Relaxed surfaces of Fe2RhBO6 (P212121)

Miller indices refer to the conventional cell with roughly a = 10.1 Å, b = 8.6 Å, c = 4.5 Å. A slab's termination, or an adsorbate's site, needn't be the most stable one. Unless it was free, the lattice is the bulk crystal's, which may come from another functional.

A (101) slab with O2H added as an adsorbate (8 B, 16 Fe, 1 H, 50 O and 8 Rh atoms, net moment 1 μB), relaxed in r2SCAN+U with the first 23 atoms held:
83
Lattice="8.5789 0 0 0 11.025 0 0 0 23.0095" pbc="T T F"
O 2.171 4.708 6.205
Fe 2.19 6.514 6.234
O 6.549 5.129 6.423
O 3.383 10.637 6.437
O 1 10.869 6.419
O 0.543 7.052 6.843
O 3.799 6.982 6.946
B 2.14 10.328 6.889
Fe 6.431 3.213 6.998
O 7.965 2.242 7.234
O 4.982 2.132 7.363
B 2.102 4.13 7.462
Rh 8.07 0.157 7.63
O 2.154 2.698 7.587
Fe 8.013 5.684 7.642
Fe 4.65 0.222 7.658
Rh 5.037 5.539 7.769
O 2.126 9.375 7.986
O 7.634 9.34 8.064
O 5.218 9.377 8.17
O 0.92 4.571 8.316
O 3.336 4.593 8.457
O 6.432 4.331 8.648
Fe 3.816 8.145 8.52
Rh 0.562 8.153 8.58
Fe 0.526 2.548 8.762
O 6.437 0.152 8.945
Rh 3.647 2.626 8.882
B 6.426 9.633 8.921
O 3.581 0.647 9.131
O 0.683 0.673 9.072
O 7.722 6.802 9.111
O 4.864 6.718 9.334
O 2.125 7.147 9.496
B 6.434 3.739 9.94
Fe 2.134 10.748 9.866
O 7.607 2.874 10.124
Fe 2.137 5.143 10.08
O 5.243 2.831 10.188
O 6.425 8.996 10.243
O 2.142 2.914 10.294
O 0.951 9.082 10.336
O 3.326 9.037 10.379
Fe 6.413 6.745 10.486
Fe 6.447 1.177 10.627
B 2.148 8.172 10.587
O 6.406 4.763 11.028
O 0.579 5.201 11.181
O 7.869 0.244 11.399
O 3.437 5.119 11.44
O 5.007 0.217 11.483
O 2.18 0.73 11.609
B 2.124 2.28 11.611
Fe 4.866 9.332 11.695
Rh 7.931 9.283 11.651
O 2.142 7.604 11.873
Rh 4.85 3.768 11.963
Fe 8.103 3.819 12.055
O 7.64 7.32 12.053
O 5.203 7.343 12.173
O 0.918 2.522 12.357
O 3.347 2.572 12.485
O 6.424 2.566 12.559
Rh 0.732 6.383 12.755
Fe 0.347 0.662 12.868
Rh 3.798 0.723 12.914
O 6.433 9.199 12.937
Fe 3.76 6.216 12.951
B 6.373 7.753 13.091
O 0.683 9.787 13.169
O 3.65 9.752 13.196
Fe 2.137 8.704 13.514
B 6.429 1.639 13.634
O 8.105 4.958 13.571
O 4.839 4.868 13.669
O 5.212 1.167 14.092
O 7.617 1.221 14.104
O 2.263 6.846 14.115
O 6.427 7.181 14.308
Fe 6.504 5.339 14.558
O 6.63 3.379 15.714
H 7.549 3.093 15.837
O 6.628 4.711 16.31

A (101) slab with O2H added as an adsorbate (8 B, 16 Fe, 1 H, 50 O and 8 Rh atoms, net moment 1 μB), relaxed in r2SCAN+U with the first 23 atoms held:
83
Lattice="8.5789 0 0 0 11.025 0 0 0 23.0095" pbc="T T F"
O 2.171 4.708 6.205
Fe 2.19 6.514 6.234
O 6.549 5.129 6.423
O 3.383 10.637 6.437
O 1 10.869 6.419
O 0.543 7.052 6.843
O 3.799 6.982 6.946
B 2.14 10.328 6.889
Fe 6.431 3.213 6.998
O 7.965 2.242 7.234
O 4.982 2.132 7.363
B 2.102 4.13 7.462
Rh 8.07 0.157 7.63
O 2.154 2.698 7.587
Fe 8.013 5.684 7.642
Fe 4.65 0.222 7.658
Rh 5.037 5.539 7.769
O 2.126 9.375 7.986
O 7.634 9.34 8.064
O 5.218 9.377 8.17
O 0.92 4.571 8.316
O 3.336 4.593 8.457
O 6.432 4.331 8.648
Fe 3.829 8.13 8.523
Rh 0.562 8.155 8.579
Fe 0.525 2.552 8.763
Rh 3.646 2.625 8.882
B 6.425 9.632 8.921
O 6.437 0.149 8.951
O 3.573 0.646 9.127
O 0.666 0.674 9.084
O 7.708 6.815 9.076
O 4.892 6.725 9.346
O 2.127 7.15 9.498
B 6.429 3.744 9.941
Fe 2.123 10.754 9.863
O 7.6 2.876 10.127
Fe 2.136 5.138 10.07
O 5.239 2.839 10.194
O 2.134 2.912 10.29
O 6.415 8.993 10.251
O 0.94 9.078 10.349
O 3.317 9.05 10.367
Fe 6.472 6.752 10.51
Fe 6.451 1.187 10.629
B 2.148 8.171 10.585
O 6.403 4.771 11.029
O 0.583 5.168 11.16
O 7.829 0.229 11.435
O 3.446 5.131 11.42
O 4.987 0.25 11.476
O 2.172 0.739 11.612
B 2.113 2.287 11.61
Fe 4.844 9.374 11.642
Rh 7.932 9.25 11.667
O 7.801 7.288 11.866
O 2.168 7.607 11.873
Rh 4.844 3.784 11.962
Fe 8.091 3.827 12.059
O 5.114 7.421 12.301
O 0.904 2.525 12.358
O 3.332 2.594 12.486
O 6.417 2.584 12.569
Rh 0.749 6.382 12.704
Fe 0.331 0.668 12.875
Rh 3.789 0.745 12.92
Fe 3.673 6.205 12.961
O 6.392 9.242 12.96
O 0.674 9.791 13.175
O 3.644 9.784 13.183
B 6.063 7.919 13.291
O 8.068 5.012 13.541
Fe 2.137 8.723 13.513
B 6.422 1.659 13.642
O 4.812 4.898 13.667
O 5.2 1.192 14.097
O 7.607 1.237 14.114
O 2.211 6.887 14.139
O 6.339 7.273 14.404
Fe 6.476 5.391 14.532
O 6.633 3.441 15.7
H 7.556 3.171 15.824
O 6.61 4.777 16.287

A (101) slab (8 B, 16 Fe, 48 O and 8 Rh atoms), relaxed in r2SCAN+U with the first 23 atoms held:
80
Lattice="8.5789 0 0 0 11.025 0 0 0 23.0095" pbc="T T F"
O 2.171 4.708 6.205
Fe 2.19 6.514 6.234
O 6.549 5.129 6.423
O 3.383 10.637 6.437
O 1 10.869 6.419
O 0.543 7.052 6.843
O 3.799 6.982 6.946
B 2.14 10.328 6.889
Fe 6.431 3.213 6.998
O 7.965 2.242 7.234
O 4.982 2.132 7.363
B 2.102 4.13 7.462
Rh 8.07 0.157 7.63
O 2.154 2.698 7.587
Fe 8.013 5.684 7.642
Fe 4.65 0.222 7.658
Rh 5.037 5.539 7.769
O 2.126 9.375 7.986
O 7.634 9.34 8.064
O 5.218 9.377 8.17
O 0.92 4.571 8.316
O 3.336 4.593 8.457
O 6.432 4.331 8.648
Fe 3.828 8.138 8.526
Rh 0.564 8.156 8.58
Fe 0.525 2.543 8.757
Rh 3.645 2.629 8.88
B 6.423 9.632 8.931
O 6.437 0.146 8.957
O 3.56 0.649 9.113
O 0.658 0.672 9.089
O 7.719 6.813 9.08
O 4.89 6.726 9.346
O 2.126 7.145 9.503
B 6.427 3.757 9.943
Fe 2.119 10.759 9.872
O 7.603 2.888 10.131
Fe 2.123 5.128 10.061
O 5.234 2.857 10.199
O 2.136 2.932 10.276
O 6.411 8.981 10.259
O 3.311 9.043 10.386
O 0.936 9.065 10.359
Fe 6.474 6.793 10.488
B 2.146 8.164 10.59
Fe 6.434 1.175 10.651
O 6.411 4.785 11.03
O 0.573 5.166 11.164
O 7.82 0.218 11.447
O 4.946 0.268 11.434
O 3.447 5.137 11.412
O 2.14 0.752 11.578
B 2.128 2.294 11.597
Rh 7.932 9.243 11.675
Fe 4.784 9.434 11.712
O 7.79 7.272 11.903
O 2.169 7.589 11.884
Rh 4.848 3.784 11.958
Fe 8.093 3.773 12.008
O 0.918 2.549 12.347
O 5.122 7.417 12.349
O 3.332 2.6 12.47
O 6.415 2.573 12.562
Rh 0.768 6.372 12.711
Fe 0.352 0.677 12.871
Rh 3.771 0.759 12.897
Fe 3.634 6.226 12.923
O 6.392 9.272 12.97
O 0.678 9.786 13.174
B 6.045 7.978 13.304
O 3.672 9.704 13.278
O 8.057 4.995 13.544
Fe 2.14 8.729 13.533
B 6.429 1.609 13.648
O 4.814 4.9 13.696
O 5.288 1.061 14.106
O 7.674 1.3 14.099
O 2.199 6.84 14.141
Fe 6.459 5.51 14.229
O 6.344 7.328 14.443

A (101) slab with OH added as an adsorbate (8 B, 16 Fe, 1 H, 49 O and 8 Rh atoms, net moment 1 μB), relaxed in r2SCAN+U with the first 23 atoms held:
82
Lattice="8.5789 0 0 0 11.025 0 0 0 23.0095" pbc="T T F"
O 2.171 4.708 6.205
Fe 2.19 6.514 6.234
O 6.549 5.129 6.423
O 3.383 10.637 6.437
O 1 10.869 6.419
O 0.543 7.052 6.843
O 3.799 6.982 6.946
B 2.14 10.328 6.889
Fe 6.431 3.213 6.998
O 7.965 2.242 7.234
O 4.982 2.132 7.363
B 2.102 4.13 7.462
Rh 8.07 0.157 7.63
O 2.154 2.698 7.587
Fe 8.013 5.684 7.642
Fe 4.65 0.222 7.658
Rh 5.037 5.539 7.769
O 2.126 9.375 7.986
O 7.634 9.34 8.064
O 5.218 9.377 8.17
O 0.92 4.571 8.316
O 3.336 4.593 8.457
O 6.432 4.331 8.648
Fe 3.812 8.155 8.517
Rh 0.561 8.154 8.586
Fe 0.53 2.536 8.758
Rh 3.647 2.625 8.882
B 6.427 9.642 8.926
O 6.452 0.148 8.964
O 3.574 0.643 9.123
O 0.664 0.667 9.084
O 7.724 6.801 9.113
O 4.859 6.723 9.329
O 2.121 7.144 9.511
B 6.425 3.737 9.939
Fe 2.123 10.752 9.871
O 7.616 2.894 10.138
Fe 2.105 5.132 10.058
O 5.249 2.827 10.189
O 6.423 8.997 10.246
O 2.12 2.92 10.271
O 3.324 9.034 10.387
O 0.947 9.073 10.355
Fe 6.402 6.766 10.466
B 2.146 8.173 10.596
Fe 6.512 1.134 10.693
O 6.395 4.768 11.03
O 0.568 5.23 11.207
O 3.438 5.114 11.384
O 7.948 0.249 11.519
O 5.062 0.266 11.524
O 2.18 0.734 11.564
B 2.113 2.276 11.593
Rh 7.933 9.285 11.678
Fe 4.878 9.418 11.671
Rh 4.833 3.751 11.937
O 2.142 7.603 11.896
Fe 8.104 3.78 11.999
O 7.601 7.309 12.076
O 5.178 7.348 12.197
O 0.891 2.534 12.325
O 3.308 2.581 12.453
O 6.395 2.581 12.589
Rh 0.727 6.407 12.779
Rh 3.688 0.697 12.942
Fe 3.671 6.235 12.871
O 6.416 9.21 12.954
Fe 0.421 0.691 13.102
B 6.341 7.783 13.07
O 0.634 9.716 13.187
O 3.641 9.747 13.179
Fe 2.135 8.736 13.54
O 8.066 4.948 13.575
B 6.35 1.625 13.652
O 4.779 4.864 13.675
O 5.117 1.218 14.127
O 2.242 6.815 14.123
O 7.527 1.227 14.16
O 2.128 0.822 14.251
Fe 6.437 5.394 14.264
O 6.399 7.199 14.324
H 2.204 1.647 14.742

A (101) slab with OH added as an adsorbate (8 B, 16 Fe, 1 H, 49 O and 8 Rh atoms, net moment 1 μB), relaxed in r2SCAN+U with the first 23 atoms held:
82
Lattice="8.5789 0 0 0 11.025 0 0 0 23.0095" pbc="T T F"
O 2.171 4.708 6.205
Fe 2.19 6.514 6.234
O 6.549 5.129 6.423
O 3.383 10.637 6.437
O 1 10.869 6.419
O 0.543 7.052 6.843
O 3.799 6.982 6.946
B 2.14 10.328 6.889
Fe 6.431 3.213 6.998
O 7.965 2.242 7.234
O 4.982 2.132 7.363
B 2.102 4.13 7.462
Rh 8.07 0.157 7.63
O 2.154 2.698 7.587
Fe 8.013 5.684 7.642
Fe 4.65 0.222 7.658
Rh 5.037 5.539 7.769
O 2.126 9.375 7.986
O 7.634 9.34 8.064
O 5.218 9.377 8.17
O 0.92 4.571 8.316
O 3.336 4.593 8.457
O 6.432 4.331 8.648
Fe 3.807 8.167 8.522
Rh 0.562 8.157 8.59
Fe 0.526 2.531 8.764
Rh 3.645 2.627 8.882
B 6.432 9.634 8.927
O 6.449 0.144 8.972
O 3.578 0.649 9.126
O 0.67 0.661 9.083
O 7.741 6.792 9.115
O 4.851 6.727 9.324
O 2.118 7.154 9.528
B 6.424 3.737 9.941
Fe 2.134 10.758 9.887
O 7.61 2.897 10.144
Fe 2.094 5.136 10.053
O 5.243 2.824 10.194
O 6.459 8.969 10.22
O 2.114 2.924 10.271
Fe 6.4 6.792 10.432
O 0.935 9.079 10.364
O 3.309 9.052 10.402
B 2.14 8.187 10.612
Fe 6.454 1.112 10.712
O 6.387 4.776 11.025
O 0.567 5.239 11.221
O 3.432 5.13 11.376
O 7.918 0.259 11.519
O 4.996 0.212 11.554
O 2.155 0.74 11.578
B 2.107 2.288 11.599
Rh 7.909 9.304 11.671
Fe 4.854 9.37 11.713
Rh 4.822 3.762 11.934
O 2.129 7.621 11.916
Fe 8.084 3.783 11.996
O 7.548 7.322 12.078
O 5.134 7.412 12.181
O 0.881 2.553 12.327
O 3.299 2.584 12.45
O 6.371 2.575 12.577
Rh 0.708 6.418 12.791
Fe 3.624 6.257 12.859
O 6.396 9.253 12.904
Rh 3.653 0.69 12.973
B 6.332 7.792 13.027
Fe 0.404 0.718 13.106
O 0.593 9.738 13.193
O 3.581 9.786 13.288
O 8.04 4.961 13.579
Fe 2.096 8.762 13.566
B 6.324 1.631 13.656
O 4.764 4.905 13.657
O 5.102 1.229 14.137
O 2.193 6.805 14.13
O 7.51 1.25 14.159
O 2.092 0.868 14.274
Fe 6.415 5.433 14.255
O 6.374 7.246 14.293
H 2.163 1.71 14.738

A (101) slab with O added as an adsorbate (8 B, 16 Fe, 49 O and 8 Rh atoms, net moment 2 μB), relaxed in r2SCAN+U with the first 23 atoms held:
81
Lattice="8.5789 0 0 0 11.025 0 0 0 23.0095" pbc="T T F"
O 2.171 4.708 6.205
Fe 2.19 6.514 6.234
O 6.549 5.129 6.423
O 3.383 10.637 6.437
O 1 10.869 6.419
O 0.543 7.052 6.843
O 3.799 6.982 6.946
B 2.14 10.328 6.889
Fe 6.431 3.213 6.998
O 7.965 2.242 7.234
O 4.982 2.132 7.363
B 2.102 4.13 7.462
Rh 8.07 0.157 7.63
O 2.154 2.698 7.587
Fe 8.013 5.684 7.642
Fe 4.65 0.222 7.658
Rh 5.037 5.539 7.769
O 2.126 9.375 7.986
O 7.634 9.34 8.064
O 5.218 9.377 8.17
O 0.92 4.571 8.316
O 3.336 4.593 8.457
O 6.432 4.331 8.648
Fe 3.812 8.16 8.525
Rh 0.562 8.155 8.588
Fe 0.521 2.532 8.763
Rh 3.645 2.627 8.876
B 6.43 9.638 8.931
O 6.447 0.145 8.98
O 0.668 0.661 9.08
O 3.582 0.65 9.121
O 7.736 6.794 9.117
O 4.854 6.724 9.325
O 2.119 7.149 9.524
B 6.428 3.732 9.941
Fe 2.136 10.737 9.855
O 7.612 2.891 10.144
Fe 2.098 5.137 10.062
O 5.243 2.818 10.193
O 6.451 8.979 10.23
O 2.108 2.937 10.251
Fe 6.398 6.798 10.445
O 3.319 9.042 10.402
O 0.942 9.077 10.358
B 2.143 8.179 10.612
Fe 6.432 1.101 10.733
O 6.388 4.764 11.031
O 0.572 5.222 11.228
O 3.441 5.133 11.383
O 7.892 0.262 11.543
O 2.162 0.748 11.51
O 4.92 0.192 11.57
B 2.101 2.272 11.553
Rh 7.918 9.304 11.666
Fe 4.849 9.354 11.732
Rh 4.835 3.762 11.94
O 2.13 7.617 11.914
Fe 8.09 3.762 12.008
O 7.563 7.318 12.077
O 5.144 7.411 12.174
O 0.906 2.534 12.324
O 3.327 2.562 12.394
O 6.363 2.539 12.565
Rh 0.717 6.412 12.791
Fe 3.638 6.263 12.87
O 6.409 9.243 12.915
Rh 3.592 0.721 12.985
B 6.353 7.793 13.033
Fe 0.418 0.712 13.134
O 0.603 9.745 13.184
O 3.635 9.723 13.312
O 4.794 4.905 13.646
O 8.048 4.948 13.576
Fe 2.119 8.766 13.568
B 6.333 1.593 13.665
O 2.174 0.782 14.118
O 5.17 1.062 14.111
O 2.203 6.782 14.121
O 7.553 1.298 14.171
Fe 6.439 5.42 14.283
O 6.382 7.226 14.292

A (101) slab with O added as an adsorbate (8 B, 16 Fe, 49 O and 8 Rh atoms), relaxed in r2SCAN+U with the first 23 atoms held:
81
Lattice="8.5789 0 0 0 11.025 0 0 0 23.0095" pbc="T T F"
O 2.171 4.708 6.205
Fe 2.19 6.514 6.234
O 6.549 5.129 6.423
O 3.383 10.637 6.437
O 1 10.869 6.419
O 0.543 7.052 6.843
O 3.799 6.982 6.946
B 2.14 10.328 6.889
Fe 6.431 3.213 6.998
O 7.965 2.242 7.234
O 4.982 2.132 7.363
B 2.102 4.13 7.462
Rh 8.07 0.157 7.63
O 2.154 2.698 7.587
Fe 8.013 5.684 7.642
Fe 4.65 0.222 7.658
Rh 5.037 5.539 7.769
O 2.126 9.375 7.986
O 7.634 9.34 8.064
O 5.218 9.377 8.17
O 0.92 4.571 8.316
O 3.336 4.593 8.457
O 6.432 4.331 8.648
Fe 3.818 8.154 8.522
Rh 0.56 8.149 8.59
Fe 0.524 2.535 8.759
Rh 3.647 2.624 8.877
B 6.424 9.645 8.932
O 6.449 0.149 8.973
O 3.575 0.645 9.115
O 0.664 0.662 9.082
O 7.735 6.791 9.134
O 4.873 6.723 9.328
O 2.119 7.132 9.507
Fe 2.126 10.726 9.844
B 6.427 3.738 9.939
Fe 2.136 5.127 10.049
O 7.605 2.881 10.134
O 5.243 2.836 10.194
O 2.12 2.929 10.25
O 6.415 9.005 10.252
O 3.325 9.018 10.386
O 0.95 9.059 10.363
Fe 6.404 6.801 10.487
B 2.149 8.155 10.598
Fe 6.468 1.133 10.715
O 6.402 4.77 11.035
O 0.596 5.136 11.21
O 3.459 5.128 11.391
O 4.964 0.273 11.541
O 7.917 0.288 11.545
O 2.187 0.741 11.504
B 2.114 2.265 11.55
Rh 7.917 9.323 11.682
Fe 4.847 9.414 11.725
Rh 4.851 3.765 11.948
O 2.163 7.572 11.893
Fe 8.099 3.727 12.001
O 7.588 7.372 12.14
O 5.182 7.36 12.195
O 0.92 2.512 12.323
O 3.335 2.57 12.401
O 6.384 2.551 12.576
Rh 0.798 6.299 12.781
Fe 3.682 6.266 12.873
Rh 3.61 0.733 12.972
O 6.411 9.244 12.96
Fe 0.422 0.703 13.131
B 6.392 7.801 13.062
O 0.613 9.74 13.182
O 3.649 9.689 13.226
Fe 2.109 8.739 13.541
O 8.082 4.904 13.573
B 6.347 1.598 13.667
O 4.804 4.894 13.667
O 2.214 0.765 14.117
O 5.182 1.067 14.112
O 2.209 6.864 14.128
O 7.567 1.295 14.174
Fe 6.466 5.412 14.271
O 6.413 7.212 14.326

A (101) slab with O2H added as an adsorbate (8 B, 16 Fe, 1 H, 50 O and 8 Rh atoms, net moment 1 μB), relaxed in r2SCAN+U with the first 23 atoms held:
83
Lattice="8.5789 0 0 0 11.025 0 0 0 23.0095" pbc="T T F"
O 2.171 4.708 6.205
Fe 2.19 6.514 6.234
O 6.549 5.129 6.423
O 3.383 10.637 6.437
O 1 10.869 6.419
O 0.543 7.052 6.843
O 3.799 6.982 6.946
B 2.14 10.328 6.889
Fe 6.431 3.213 6.998
O 7.965 2.242 7.234
O 4.982 2.132 7.363
B 2.102 4.13 7.462
Rh 8.07 0.157 7.63
O 2.154 2.698 7.587
Fe 8.013 5.684 7.642
Fe 4.65 0.222 7.658
Rh 5.037 5.539 7.769
O 2.126 9.375 7.986
O 7.634 9.34 8.064
O 5.218 9.377 8.17
O 0.92 4.571 8.316
O 3.336 4.593 8.457
O 6.432 4.331 8.648
Fe 3.809 8.158 8.512
Rh 0.564 8.155 8.583
Fe 0.529 2.535 8.762
O 6.44 0.151 8.938
Rh 3.647 2.624 8.883
B 6.428 9.641 8.916
O 3.565 0.646 9.124
O 0.672 0.667 9.084
O 7.728 6.801 9.116
O 4.858 6.723 9.33
O 2.124 7.144 9.506
B 6.421 3.747 9.943
Fe 2.127 10.766 9.903
O 7.604 2.899 10.136
Fe 2.117 5.134 10.061
O 5.237 2.842 10.197
O 6.432 8.999 10.236
O 2.154 2.904 10.288
O 0.955 9.078 10.347
O 3.326 9.039 10.374
Fe 6.405 6.772 10.467
B 2.153 8.175 10.589
Fe 6.448 1.148 10.651
O 6.384 4.779 11.032
O 0.564 5.222 11.188
O 7.891 0.259 11.447
O 3.415 5.117 11.433
O 5.004 0.278 11.462
O 2.155 0.718 11.649
B 2.138 2.272 11.624
Fe 4.889 9.426 11.642
Rh 7.939 9.301 11.658
O 2.156 7.606 11.888
Rh 4.824 3.755 11.96
Fe 8.1 3.792 11.989
O 7.624 7.332 12.075
O 5.207 7.36 12.177
O 0.893 2.556 12.297
O 3.324 2.555 12.499
O 6.387 2.594 12.597
Rh 0.745 6.401 12.762
Fe 3.714 6.275 12.881
O 6.43 9.235 12.937
Fe 0.376 0.706 12.965
Rh 3.745 0.664 13.025
B 6.372 7.807 13.057
O 3.689 9.705 13.164
O 0.656 9.767 13.173
Fe 2.14 8.756 13.545
B 6.372 1.633 13.647
O 8.078 4.958 13.572
O 4.805 4.891 13.681
O 7.552 1.241 14.137
O 2.252 6.854 14.121
O 5.19 1.153 14.16
Fe 6.462 5.421 14.273
O 6.413 7.227 14.313
O 2.73 0.581 14.719
O 1.475 1.307 14.655
H 1.008 0.987 15.442

A (101) slab with O2H added as an adsorbate (8 B, 16 Fe, 1 H, 50 O and 8 Rh atoms, net moment 3 μB), relaxed in r2SCAN+U with the first 23 atoms held:
83
Lattice="8.5789 0 0 0 11.025 0 0 0 23.0095" pbc="T T F"
O 2.171 4.708 6.205
Fe 2.19 6.514 6.234
O 6.549 5.129 6.423
O 3.383 10.637 6.437
O 1 10.869 6.419
O 0.543 7.052 6.843
O 3.799 6.982 6.946
B 2.14 10.328 6.889
Fe 6.431 3.213 6.998
O 7.965 2.242 7.234
O 4.982 2.132 7.363
B 2.102 4.13 7.462
Rh 8.07 0.157 7.63
O 2.154 2.698 7.587
Fe 8.013 5.684 7.642
Fe 4.65 0.222 7.658
Rh 5.037 5.539 7.769
O 2.126 9.375 7.986
O 7.634 9.34 8.064
O 5.218 9.377 8.17
O 0.92 4.571 8.316
O 3.336 4.593 8.457
O 6.432 4.331 8.648
Fe 3.812 8.159 8.517
Rh 0.561 8.152 8.59
Fe 0.529 2.535 8.76
Rh 3.647 2.623 8.883
B 6.426 9.643 8.925
O 6.448 0.15 8.954
O 3.574 0.643 9.123
O 0.671 0.665 9.078
O 7.736 6.792 9.133
O 4.871 6.728 9.326
O 2.12 7.138 9.508
B 6.425 3.744 9.941
Fe 2.123 10.748 9.876
Fe 2.134 5.127 10.044
O 7.609 2.889 10.135
O 5.245 2.837 10.194
O 6.419 9.003 10.245
O 2.122 2.917 10.272
O 3.321 9.03 10.386
O 0.948 9.064 10.364
Fe 6.402 6.798 10.484
B 2.149 8.162 10.597
Fe 6.49 1.137 10.681
O 6.404 4.779 11.03
O 0.595 5.153 11.207
O 3.45 5.127 11.385
O 5.058 0.264 11.519
O 7.949 0.285 11.489
O 2.181 0.74 11.564
B 2.119 2.274 11.594
Rh 7.914 9.321 11.68
Fe 4.864 9.425 11.691
Rh 4.838 3.766 11.942
O 2.166 7.578 11.893
Fe 8.093 3.751 11.994
O 7.579 7.375 12.146
O 5.173 7.366 12.191
O 0.908 2.536 12.353
O 3.309 2.593 12.457
O 6.388 2.586 12.593
Rh 0.794 6.309 12.782
Fe 3.677 6.268 12.864
Rh 3.682 0.703 12.958
O 6.4 9.245 12.965
Fe 0.389 0.692 13.088
B 6.379 7.804 13.063
O 0.615 9.734 13.185
O 3.61 9.748 13.187
Fe 2.101 8.736 13.539
O 8.079 4.917 13.578
B 6.339 1.628 13.654
O 4.783 4.895 13.67
O 5.109 1.227 14.131
O 2.209 6.875 14.133
O 2.137 0.832 14.243
O 7.513 1.221 14.155
Fe 6.448 5.413 14.263
O 6.391 7.212 14.327
H 2.056 2.702 14.44
O 2.128 1.979 15.09

A (101) slab with O2H added as an adsorbate (8 B, 16 Fe, 1 H, 50 O and 8 Rh atoms, net moment 1 μB), relaxed in r2SCAN+U with the first 23 atoms held:
83
Lattice="8.5789 0 0 0 11.025 0 0 0 23.0095" pbc="T T F"
O 2.171 4.708 6.205
Fe 2.19 6.514 6.234
O 6.549 5.129 6.423
O 3.383 10.637 6.437
O 1 10.869 6.419
O 0.543 7.052 6.843
O 3.799 6.982 6.946
B 2.14 10.328 6.889
Fe 6.431 3.213 6.998
O 7.965 2.242 7.234
O 4.982 2.132 7.363
B 2.102 4.13 7.462
Rh 8.07 0.157 7.63
O 2.154 2.698 7.587
Fe 8.013 5.684 7.642
Fe 4.65 0.222 7.658
Rh 5.037 5.539 7.769
O 2.126 9.375 7.986
O 7.634 9.34 8.064
O 5.218 9.377 8.17
O 0.92 4.571 8.316
O 3.336 4.593 8.457
O 6.432 4.331 8.648
Fe 3.81 8.154 8.517
Rh 0.564 8.152 8.589
Fe 0.53 2.539 8.759
Rh 3.646 2.626 8.884
B 6.429 9.64 8.916
O 6.448 0.151 8.952
O 3.573 0.645 9.123
O 0.665 0.669 9.082
O 7.729 6.797 9.118
O 4.863 6.723 9.329
O 2.118 7.141 9.527
B 6.426 3.744 9.945
Fe 2.123 10.753 9.869
O 7.616 2.9 10.147
Fe 2.103 5.133 10.065
O 5.247 2.836 10.195
O 6.428 8.995 10.231
O 2.119 2.922 10.28
O 3.327 9.034 10.372
O 0.951 9.075 10.353
Fe 6.406 6.758 10.47
B 2.15 8.175 10.611
Fe 6.502 1.15 10.668
O 6.395 4.772 11.036
O 0.576 5.226 11.224
O 3.435 5.129 11.394
O 5.058 0.28 11.496
O 7.933 0.255 11.487
O 2.169 0.731 11.571
B 2.118 2.277 11.602
Fe 4.902 9.418 11.617
Rh 7.935 9.29 11.659
Rh 4.825 3.76 11.947
O 2.153 7.634 11.922
Fe 8.111 3.785 12.019
O 7.618 7.323 12.078
O 5.195 7.352 12.18
O 0.899 2.525 12.351
O 3.31 2.574 12.458
O 6.383 2.588 12.613
Rh 0.746 6.428 12.785
Rh 3.701 0.676 12.933
Fe 3.655 6.281 12.865
O 6.419 9.226 12.936
Fe 0.394 0.683 13.056
B 6.344 7.801 13.063
O 3.682 9.737 13.105
O 0.624 9.732 13.15
O 8.063 4.967 13.577
Fe 2.143 8.819 13.634
B 6.344 1.612 13.653
O 4.765 4.897 13.668
O 5.123 1.172 14.136
O 7.523 1.203 14.146
Fe 6.428 5.417 14.247
O 2.237 6.888 14.152
O 2.174 0.784 14.3
O 6.39 7.224 14.32
O 2.186 10.62 15.147
H 2.951 10.813 15.709

A (101) slab with O2H added as an adsorbate (8 B, 16 Fe, 1 H, 50 O and 8 Rh atoms, net moment 1 μB), relaxed in r2SCAN+U with the first 23 atoms held:
83
Lattice="8.5789 0 0 0 11.025 0 0 0 23.0095" pbc="T T F"
O 2.171 4.708 6.205
Fe 2.19 6.514 6.234
O 6.549 5.129 6.423
O 3.383 10.637 6.437
O 1 10.869 6.419
O 0.543 7.052 6.843
O 3.799 6.982 6.946
B 2.14 10.328 6.889
Fe 6.431 3.213 6.998
O 7.965 2.242 7.234
O 4.982 2.132 7.363
B 2.102 4.13 7.462
Rh 8.07 0.157 7.63
O 2.154 2.698 7.587
Fe 8.013 5.684 7.642
Fe 4.65 0.222 7.658
Rh 5.037 5.539 7.769
O 2.126 9.375 7.986
O 7.634 9.34 8.064
O 5.218 9.377 8.17
O 0.92 4.571 8.316
O 3.336 4.593 8.457
O 6.432 4.331 8.648
Fe 3.813 8.157 8.516
Rh 0.564 8.155 8.58
Fe 0.525 2.532 8.759
Rh 3.647 2.625 8.877
B 6.425 9.641 8.926
O 6.438 0.151 8.953
O 3.563 0.647 9.119
O 0.67 0.664 9.087
O 7.725 6.804 9.11
O 4.858 6.721 9.332
O 2.125 7.142 9.498
B 6.431 3.744 9.939
Fe 2.129 10.76 9.898
O 7.61 2.891 10.132
Fe 2.118 5.135 10.06
O 5.241 2.842 10.192
O 6.422 8.998 10.247
O 2.15 2.911 10.274
O 0.956 9.074 10.345
O 3.327 9.029 10.389
Fe 6.409 6.78 10.466
B 2.152 8.167 10.585
Fe 6.412 1.14 10.682
O 6.398 4.775 11.03
O 0.562 5.212 11.177
O 3.429 5.114 11.425
O 4.927 0.26 11.472
O 7.858 0.251 11.464
O 2.131 0.733 11.624
B 2.13 2.267 11.591
Rh 7.938 9.288 11.658
Fe 4.853 9.415 11.71
O 2.151 7.584 11.878
Rh 4.849 3.76 11.954
Fe 8.104 3.772 11.989
O 7.634 7.317 12.062
O 5.21 7.345 12.195
O 0.932 2.576 12.317
O 3.379 2.544 12.439
O 6.401 2.56 12.558
Rh 0.746 6.381 12.753
Fe 0.383 0.7 12.939
Fe 3.718 6.249 12.887
O 6.436 9.218 12.939
Rh 3.735 0.733 13.027
B 6.366 7.794 13.066
O 3.693 9.682 13.243
O 0.672 9.76 13.168
Fe 2.146 8.718 13.514
B 6.42 1.609 13.649
O 8.087 4.942 13.569
O 4.824 4.872 13.684
O 5.321 1.015 14.138
O 7.652 1.34 14.132
O 2.258 6.808 14.109
Fe 6.479 5.403 14.278
O 6.438 7.211 14.318
O 2.904 0.918 14.736
O 1.51 1.198 14.688
H 1.159 0.858 15.526
